Relaxed structures: GaAs/In0.1875Al0.3125Ga0.5P on GaAs(001)

Each layer is strained to the substrate's lattice, and an alloy is one quasirandom cell.

A superlattice of the two layers (Al8As24Ga36In4P24), relaxed in r2SCAN:
96
Lattice="7.9917 0 0 0 7.9917 0 0 0 33.1673" pbc="T T T"
Ga 4.003 3.999 0.717
Ga 7.986 3.999 0.681
Ga 4.001 7.988 0.685
Ga 7.986 7.988 0.681
As 1.99 3.996 2.106
As 6.003 3.997 2.116
As 1.997 7.99 2.095
As 5.995 7.988 2.104
Ga 1.995 1.996 3.512
Ga 5.997 1.995 3.517
Ga 1.995 5.994 3.515
Ga 5.997 5.995 3.521
As 0.001 1.995 4.931
As 3.995 1.997 4.928
As 0.002 5.995 4.933
As 3.995 5.993 4.93
Ga 0.001 0 6.344
Ga 3.995 0 6.344
Ga 0.001 3.995 6.345
Ga 3.995 3.995 6.345
As 1.996 0 7.758
As 5.996 -0.001 7.757
As 1.997 3.995 7.763
As 5.994 3.995 7.762
Ga 1.995 1.995 9.175
Ga 5.996 1.994 9.175
Ga 1.995 5.996 9.176
Ga 5.997 5.996 9.175
As 0 1.997 10.599
As 3.996 1.988 10.584
As 0 5.994 10.599
As 3.996 6.003 10.585
Ga 0.001 0 12.021
Ga 3.995 0 12.018
Ga 0.001 3.995 12.018
Ga 3.995 3.995 11.977
As 1.999 0 13.441
As 5.992 0.001 13.438
As 2.02 3.994 13.41
As 5.972 3.994 13.407
Ga 2.018 2.011 14.845
Ga 5.975 2.011 14.841
Ga 2.017 5.979 14.841
Ga 5.974 5.98 14.836
As 7.99 2.093 16.215
As 7.989 5.896 16.208
As 3.999 1.982 16.295
As 3.999 6.01 16.289
Ga 3.998 3.999 17.685
Al 7.989 3.998 17.725
Al 3.999 7.989 17.749
In 7.989 7.987 17.726
P 2.02 4.009 19.024
P 5.969 4 19.036
P 2.092 7.985 19.149
P 5.902 7.988 19.159
Ga 2.031 2.038 20.377
Ga 5.955 2.034 20.409
Al 2.029 5.962 20.415
Ga 5.954 5.958 20.426
P 0.016 2.092 21.642
P 0.001 5.896 21.679
P 3.973 2.015 21.751
P 3.99 5.983 21.789
In 0.025 0.016 23.087
Ga 3.98 0.023 23.096
Ga 0.018 3.975 23.072
Ga 3.98 3.98 23.086
P 5.985 3.905 24.353
P 2.012 3.994 24.44
P 5.899 0.1 24.463
P 2.101 7.991 24.555
Al 2.028 2.032 25.812
Ga 5.951 2.04 25.804
Al 2.036 5.957 25.819
In 5.956 5.962 25.821
P 7.987 2.097 27.07
P 3.991 2.021 27.195
P 0.102 5.892 27.164
P 3.895 5.979 27.289
In 0.019 0.024 28.532
Al 3.979 0.023 28.549
Al 0.016 3.971 28.528
Ga 3.979 3.977 28.575
P 5.902 0.003 29.93
P 1.988 3.971 29.899
P 6.001 3.992 29.859
P 2.095 0.018 29.975
Ga 5.979 2.013 31.218
Al 2.012 5.976 31.22
Ga 5.978 5.977 31.211
Ga 2.012 2.013 31.26
P 7.982 1.997 32.537
P 3.999 5.973 32.549
P 7.988 5.993 32.517
P 4.006 2.016 32.568
